Relaxed surfaces of Co10AlB3 (Fm-3m)

Miller indices refer to the conventional cell with roughly a = 10.4 Å. A slab's termination, or an adsorbate's site, needn't be the most stable one. Unless it was free, the lattice is the bulk crystal's, which may come from another functional.

A (111) slab (4 Al, 12 B and 40 Co atoms, net moment 53.8 μB), relaxed in r2SCAN with the first 28 atoms held:
56
Lattice="7.3148 0 0 -3.6574 6.3348 0 0 0 25.0967" pbc="T T F"
Co -1.204 2.162 5.835
Co 1.204 2.162 5.835
Co -2.387 4.211 5.835
Co 2.387 4.211 5.835
Co -1.183 6.296 5.835
Co 1.183 6.296 5.835
Co 3.657 2.112 6.528
Al 0 4.223 6.893
B 2.037 1.176 7.439
B 5.278 1.176 7.439
B 3.657 3.983 7.439
Co 0 1.412 7.796
Co -2.434 5.629 7.796
Co 2.434 5.629 7.796
Co 3.657 0.073 8.02
Co 1.892 3.131 8.02
Co 5.423 3.131 8.02
Co 1.928 1.113 9.452
Co 5.387 1.113 9.452
Co 3.657 4.108 9.452
Co 0 2.803 9.724
Co -1.23 4.933 9.724
Co 1.23 4.933 9.724
B 3.657 0.256 10.058
B 2.05 3.039 10.058
B 5.265 3.039 10.058
Al 0 0 10.239
Co 3.657 2.112 10.864
Co 2.412 0.012 11.732
Co 4.903 0.012 11.732
Co 1.217 2.083 11.732
Co 6.098 2.083 11.732
Co 2.462 4.24 11.732
Co 4.853 4.24 11.732
Co 0 0 12.615
Al 3.657 2.112 13.22
B 0 1.883 13.438
B -2.026 5.393 13.438
B 2.026 5.393 13.438
Co -1.271 3.49 13.742
Co 1.271 3.49 13.742
Co 0 5.691 13.742
Co 1.743 1.006 14.014
Co 5.572 1.006 14.014
Co 3.657 4.322 14.014
Co 0 1.911 15.454
Co -2.003 5.379 15.454
Co 2.003 5.379 15.454
Co 3.657 0.65 15.683
Co 2.391 2.843 15.683
Co 4.924 2.843 15.683
Al 0 4.223 15.906
B 1.684 0.972 16.049
B 5.631 0.972 16.049
B 3.657 4.391 16.049
Co 0 0 16.801

A (111) slab (4 Al, 12 B and 40 Co atoms, net moment 53.6 μB), relaxed in r2SCAN with the first 28 atoms held:
56
Lattice="7.3148 0 0 -3.6574 6.3348 0 0 0 25.0967" pbc="T T F"
Co 0 0 5.813
B 1.683 0.972 6.561
B 5.632 0.972 6.561
B 3.657 4.392 6.561
Al 0 4.223 6.692
Co 3.657 0.651 6.926
Co 2.392 2.842 6.926
Co 4.922 2.842 6.926
Co 0 1.911 7.159
Co -2.002 5.379 7.159
Co 2.002 5.379 7.159
Co 1.743 1.006 8.592
Co 5.572 1.006 8.592
Co 3.657 4.322 8.592
Co -1.263 3.494 8.861
Co 1.263 3.494 8.861
Co 0 5.681 8.861
B 0 1.856 9.19
B -2.05 5.407 9.19
B 2.05 5.407 9.19
Al 3.657 2.112 9.371
Co 0 0 9.996
Co 2.428 0.019 10.864
Co 4.887 0.019 10.864
Co 1.23 2.093 10.864
Co 6.085 2.093 10.864
Co 2.46 4.223 10.864
Co 4.855 4.223 10.864
Co 3.657 2.112 11.719
Al 0 0 12.366
B 3.657 0.267 12.547
B 2.06 3.034 12.547
B 5.255 3.034 12.547
Co 0 2.809 12.865
Co -1.225 4.93 12.865
Co 1.225 4.93 12.865
Co 1.939 1.12 13.157
Co 5.376 1.12 13.157
Co 3.657 4.096 13.157
Co 3.657 0.065 14.585
Co 1.885 3.135 14.585
Co 5.43 3.135 14.585
Co 0 1.416 14.801
Co -2.431 5.627 14.801
Co 2.431 5.627 14.801
B 2.035 1.175 15.166
B 5.28 1.175 15.166
B 3.657 3.985 15.166
Al 0 4.223 15.719
Co 3.657 2.112 16.07
Co -1.202 2.162 16.767
Co 1.202 2.162 16.767
Co -2.386 4.213 16.767
Co 2.386 4.213 16.767
Co -1.184 6.294 16.767
Co 1.184 6.294 16.767

A (111) slab with H added as an adsorbate (4 Al, 12 B, 40 Co and 1 H atoms, net moment 53.2 μB), relaxed in r2SCAN with the first 28 atoms held:
57
Lattice="7.3148 0 0 -3.6574 6.3348 0 0 0 25.0967" pbc="T T F"
Co 0 0 5.813
B 1.683 0.972 6.561
B 5.632 0.972 6.561
B 3.657 4.392 6.561
Al 0 4.223 6.692
Co 3.657 0.651 6.926
Co 2.392 2.842 6.926
Co 4.922 2.842 6.926
Co 0 1.911 7.159
Co -2.002 5.379 7.159
Co 2.002 5.379 7.159
Co 1.743 1.006 8.592
Co 5.572 1.006 8.592
Co 3.657 4.322 8.592
Co -1.263 3.494 8.861
Co 1.263 3.494 8.861
Co 0 5.681 8.861
B 0 1.856 9.19
B -2.05 5.407 9.19
B 2.05 5.407 9.19
Al 3.657 2.112 9.371
Co 0 0 9.996
Co 2.428 0.019 10.864
Co 4.887 0.019 10.864
Co 1.23 2.093 10.864
Co 6.085 2.093 10.864
Co 2.46 4.223 10.864
Co 4.855 4.223 10.864
Co 3.657 2.112 11.722
Al 7.31 0.003 12.361
B 2.052 3.039 12.546
B 3.659 0.262 12.55
B 5.26 3.035 12.55
Co -0.002 2.81 12.873
Co -1.224 4.93 12.873
Co 1.223 4.932 12.873
Co 1.935 1.117 13.149
Co 3.657 4.101 13.149
Co 5.378 1.118 13.155
Co 3.655 0.107 14.591
Co 1.911 3.12 14.58
Co 5.392 3.116 14.591
Co 0.008 1.42 14.807
Co -2.45 5.638 14.776
Co 2.432 5.617 14.807
B 2.036 1.173 15.165
B 5.296 1.166 15.167
B 3.66 3.985 15.165
Al -0.006 4.227 15.59
Co 3.659 2.11 16.11
Co -1.216 2.166 16.766
Co 1.193 2.181 16.76
Co -2.386 4.236 16.785
Co 2.365 4.211 16.76
Co -1.204 6.284 16.785
Co 1.174 6.305 16.766
H -1.969 5.36 17.948

A (111) slab with CO added as an adsorbate (4 Al, 12 B, 1 C, 40 Co and 1 O atoms, net moment 52.3 μB), relaxed in r2SCAN with the first 28 atoms held:
58
Lattice="7.3148 0 0 -3.6574 6.3348 0 0 0 25.0967" pbc="T T F"
Co 0 0 5.813
B 1.683 0.972 6.561
B 5.632 0.972 6.561
B 3.657 4.392 6.561
Al 0 4.223 6.692
Co 3.657 0.651 6.926
Co 2.392 2.842 6.926
Co 4.922 2.842 6.926
Co 0 1.911 7.159
Co -2.002 5.379 7.159
Co 2.002 5.379 7.159
Co 1.743 1.006 8.592
Co 5.572 1.006 8.592
Co 3.657 4.322 8.592
Co -1.263 3.494 8.861
Co 1.263 3.494 8.861
Co 0 5.681 8.861
B 0 1.856 9.19
B -2.05 5.407 9.19
B 2.05 5.407 9.19
Al 3.657 2.112 9.371
Co 0 0 9.996
Co 2.428 0.019 10.864
Co 4.887 0.019 10.864
Co 1.23 2.093 10.864
Co 6.085 2.093 10.864
Co 2.46 4.223 10.864
Co 4.855 4.223 10.864
Co 3.657 2.113 11.719
Al 3.657 6.33 12.362
B 3.657 0.25 12.541
B 2.055 3.036 12.55
B 5.26 3.036 12.55
Co 0 2.815 12.878
Co -1.229 4.924 12.873
Co 1.229 4.924 12.873
Co 1.941 1.116 13.143
Co 5.374 1.116 13.143
Co 3.657 4.096 13.163
Co 3.657 0.077 14.571
Co 1.927 3.104 14.593
Co 5.388 3.104 14.593
Co 0 1.389 14.759
Co -2.425 5.624 14.813
Co 2.425 5.624 14.813
B 2.04 1.169 15.148
B 5.275 1.169 15.148
B 3.657 3.99 15.195
Al 0 4.175 15.568
Co 3.657 2.081 16.113
Co -1.176 6.224 16.736
Co 1.176 6.224 16.736
Co 1.2 2.069 16.797
Co 6.115 2.069 16.797
Co -2.395 4.15 16.791
Co 2.395 4.15 16.791
C 0 2.08 18.278
O 0 2.106 19.445

A (111) slab (4 Al, 12 B and 40 Co atoms, net moment 52.2 μB), relaxed in r2SCAN with the first 18 atoms held:
56
Lattice="7.3148 0 0 -3.6574 6.3348 0 0 0 25.3402" pbc="T T F"
Co 0 1.997 11.571
Co -1.928 5.336 11.571
Co 1.928 5.336 11.571
Co 3.657 0.691 11.842
Co 2.428 2.822 11.842
Co 4.887 2.822 11.842
B 1.607 0.928 12.177
B 5.708 0.928 12.177
B 3.657 4.479 12.177
Al 0 4.223 12.358
Co 0 0 12.982
Co -1.198 2.112 13.851
Co 1.198 2.112 13.851
Co -2.428 4.242 13.851
Co 2.428 4.242 13.851
Co -1.23 6.316 13.851
Co 1.23 6.316 13.851
Co 0 4.223 14.719
Co 3.657 2.112 7.035
Co 2.475 0.087 7.928
Co 4.84 0.087 7.928
Co 1.313 2.1 7.928
Co 6.002 2.1 7.928
Co 2.496 4.148 7.928
Co 4.819 4.148 7.928
Co 0 0 8.581
Al 3.657 2.112 9.435
B 0 1.881 9.535
B -2.028 5.394 9.535
B 2.028 5.394 9.535
Co -1.237 3.509 9.892
Co 1.237 3.509 9.892
Co 0 5.651 9.892
Co 1.696 0.979 10.15
Co 5.619 0.979 10.15
Co 3.657 4.377 10.15
Al 0 0 15.341
B -1.62 3.288 15.571
B 1.62 3.288 15.571
B 0 6.094 15.571
Co 2.394 1.382 15.865
Co 4.921 1.382 15.865
Co 3.657 3.571 15.865
Co 0 2.207 16.103
Co -1.746 5.231 16.103
Co 1.746 5.231 16.103
Co -1.554 3.326 17.595
Co 1.554 3.326 17.595
Co 0 6.018 17.595
Co 1.277 0.738 17.794
Co 6.037 0.738 17.794
Co 3.657 4.86 17.794
Al 3.657 2.112 18.021
B 0 2.23 18.091
B -1.726 5.22 18.091
B 1.726 5.22 18.091

A (110) slab (6 Al, 18 B and 60 Co atoms, net moment 81.1 μB), relaxed in r2SCAN with the first 28 atoms held:
84
Lattice="7.3148 0 0 0 10.3447 0 0 0 23.7945" pbc="T T F"
Co 1.23 1.739 10.7
Co 6.085 1.739 10.7
Co 3.657 5.172 10.667
Co 1.23 8.605 10.7
Co 6.085 8.605 10.7
B 1.607 5.172 11.077
B 5.708 5.172 11.077
Co 0 3.95 11.199
Co 0 6.395 11.199
Co 3.657 1.223 11.398
Co 3.657 9.122 11.398
B 2.05 0 11.52
B 5.265 0 11.52
Co 0 0 11.929
Co 2.428 3.433 11.897
Co 4.887 3.433 11.897
Co 2.428 6.912 11.897
Co 4.887 6.912 11.897
Co 1.928 1.223 13.127
Co 5.387 1.223 13.127
B 3.657 2.273 13.127
Al 0 2.586 13.127
Co 1.198 5.172 13.127
Co 6.117 5.172 13.127
Al 0 7.759 13.127
B 3.657 8.072 13.127
Co 1.928 9.122 13.127
Co 5.387 9.122 13.127
Co 2.486 3.39 7.187
Co 4.829 3.39 7.187
Co 2.486 6.955 7.187
Co 4.829 6.955 7.187
Co 0 0 7.325
B 2.07 0 7.449
B 5.245 0 7.449
Co 3.657 1.238 7.49
Co 3.657 9.107 7.49
Co 0 3.898 7.653
Co 0 6.447 7.653
B 1.591 5.172 7.772
B 5.724 5.172 7.772
Co 1.275 1.73 8.237
Co 6.039 1.73 8.237
Co 1.275 8.614 8.237
Co 6.039 8.614 8.237
Co 3.657 5.172 8.281
Co 1.704 3.959 9.448
Co 5.611 3.959 9.448
Co 1.704 6.385 9.448
Co 5.611 6.385 9.448
Co 2.474 0 9.477
Co 4.84 0 9.477
Al 3.657 2.591 9.491
B 0 2.869 9.454
B 0 7.476 9.454
Al 3.657 7.753 9.491
Co 0 0 14.4
Co 2.412 3.417 14.368
Co 4.903 3.417 14.368
Co 2.412 6.927 14.368
Co 4.903 6.927 14.368
B 2.011 0 14.708
B 5.303 0 14.708
Co 3.657 1.212 14.839
Co 3.657 9.133 14.839
Co 0 3.982 15.051
Co 0 6.363 15.051
B 1.668 5.172 15.158
B 5.646 5.172 15.158
Co 1.268 1.774 15.633
Co 6.047 1.774 15.633
Co 1.268 8.57 15.633
Co 6.047 8.57 15.633
Co 3.657 5.172 15.822
Al 3.657 2.688 16.61
Al 3.657 7.656 16.61
Co 2.478 0 16.658
Co 4.837 0 16.658
B 0 2.856 16.706
B 0 7.489 16.706
Co 1.619 4.001 16.824
Co 5.695 4.001 16.824
Co 1.619 6.344 16.824
Co 5.695 6.344 16.824

A (100) slab (4 Al, 12 B and 40 Co atoms, net moment 55.5 μB), relaxed in r2SCAN with the first 28 atoms held:
56
Lattice="7.3148 0 0 0 7.3148 0 0 0 24.8982" pbc="T T F"
Co 1.729 0 10.506
Co 5.586 0 10.506
Co 0 1.729 10.506
Co 0 5.586 10.506
Co 2.428 2.428 11.022
Co 4.887 2.428 11.022
Co 2.428 4.887 11.022
Co 4.887 4.887 11.022
B 0 0 11.556
Al 3.657 0 11.869
Al 0 3.657 11.869
B 3.657 3.657 12.182
Co 1.23 1.23 12.716
Co 6.085 1.23 12.716
Co 1.23 6.085 12.716
Co 6.085 6.085 12.716
Co 3.657 1.928 13.232
Co 1.928 3.657 13.232
Co 5.387 3.657 13.232
Co 3.657 5.387 13.232
Co 2.46 0 14.455
Co 4.855 0 14.455
B 2.05 2.05 14.455
B 5.265 2.05 14.455
Co 0 2.46 14.455
Co 0 4.855 14.455
B 2.05 5.265 14.455
B 5.265 5.265 14.455
B 0 0 7.258
Co 1.775 0 8.12
Co 5.54 0 8.12
Co 0 1.775 8.12
Co 0 5.54 8.12
B 1.654 1.654 9.216
B 5.661 1.654 9.216
B 1.654 5.661 9.216
B 5.661 5.661 9.216
Co 3.657 1.146 9.356
Co 1.146 3.657 9.356
Co 6.168 3.657 9.356
Co 3.657 6.168 9.356
Co 3.657 1.89 15.675
Co 1.89 3.657 15.675
Co 5.425 3.657 15.675
Co 3.657 5.425 15.675
Co 1.168 1.168 16.194
Co 6.146 1.168 16.194
Co 1.168 6.146 16.194
Co 6.146 6.146 16.194
B 3.657 3.657 16.693
Al 3.657 0 17.139
Al 0 3.657 17.139
Co 2.437 2.437 17.751
Co 4.877 2.437 17.751
Co 2.437 4.877 17.751
Co 4.877 4.877 17.751
